Relaxed surfaces of BeGaPSe (R3m)

Miller indices refer to the conventional cell with roughly a = 3.8 Å, c = 18.3 Å. A slab's termination, or an adsorbate's site, needn't be the most stable one. Unless it was free, the lattice is the bulk crystal's, which may come from another functional.

A (01-18) slab (7 Be, 7 Ga, 7 P and 7 Se atoms), relaxed in r2SCAN with the first 12 atoms held:
28
Lattice="3.778 0 0 0 10.6665 0 0 0 25.3852" pbc="T T F"
P 0 6.587 10.734
Ga 1.889 7.925 10.741
Se 0 1.361 10.887
Be 1.889 2.675 10.859
P 1.889 3.911 12.616
Ga 0 5.249 12.623
Be 0 10.665 12.741
Se 1.889 9.351 12.769
P 0 1.235 14.499
Ga 1.889 2.572 14.505
Be 1.889 7.989 14.623
Se 0 6.675 14.651
P 0 1.24 6.765
Se 0 6.554 7.048
Ga 1.889 2.335 7.407
Be 1.889 7.59 7.518
P 1.889 9.265 8.809
Ga 0 10.613 8.774
Be 0 5.393 8.946
Se 1.889 4.075 9.053
P 1.889 9.209 16.418
Ga 0 10.554 16.424
Se 1.889 4.058 16.481
Be 0 5.359 16.608
Be 1.889 2.385 17.862
Ga 1.889 7.468 17.957
Se 0 1.401 18.402
P 0 6.326 18.521

A (11-20) slab (7 Be, 7 Ga, 7 P and 7 Se atoms), relaxed in r2SCAN:
28
Lattice="6.512 0 0 -2.1919 6.1658 0 0 0 25.2741" pbc="T T F"
P 2.141 0.657 6.698
Se 4.405 3.905 6.984
Ga 2.286 2.816 7.367
Be -1.882 6.055 7.443
Ga 3.118 0.037 8.732
Se 5.475 0.85 8.902
Be -1.1 3.144 8.857
P 0.913 3.878 8.854
P 2.068 0.772 10.713
Be 0.031 0.063 10.777
Ga 2.032 3.094 10.758
Se 4.372 3.924 10.766
Ga 3.144 0.025 12.637
Se 5.487 0.848 12.637
Be -1.092 3.147 12.637
P 0.93 3.871 12.637
Be 0.031 0.063 14.497
Ga 2.032 3.094 14.516
Se 4.372 3.924 14.508
P 2.068 0.772 14.562
Se 5.475 0.85 16.372
Be -1.1 3.144 16.417
P 0.913 3.878 16.42
Ga 3.118 0.037 16.542
Be -1.882 6.055 17.831
Ga 2.286 2.816 17.907
Se 4.405 3.905 18.29
P 2.141 0.657 18.576

A (01-15) slab (6 Be, 6 Ga, 6 P and 6 Se atoms), relaxed in r2SCAN with the first 8 atoms held:
24
Lattice="3.778 0 0 1.889 8.2089 0 0 0 27.5953" pbc="T T F"
Be 1.889 3.911 11.861
Se 3.778 2.638 12.189
Ga 3.778 6.82 12.988
P 1.889 5.517 13.288
Be 3.778 1.737 14.307
Se 1.889 0.465 14.635
Ga 1.889 4.647 15.433
P 3.778 3.343 15.734
Se 3.78 6.788 7.215
Be 1.891 7.886 7.453
P 3.78 1.637 8.278
Ga 1.89 2.915 8.266
Be 3.779 6.098 9.35
Se 1.89 4.825 9.743
Ga 3.779 0.806 10.573
P 3.779 7.686 10.8
Be 3.778 7.739 16.752
Se 1.889 6.498 17.039
Ga 3.778 2.536 17.976
P 1.889 1.168 18.146
Be 1.889 5.516 19.29
Se 3.778 4.315 19.557
Ga 3.779 8.046 20.045
P 1.89 7.067 20.819
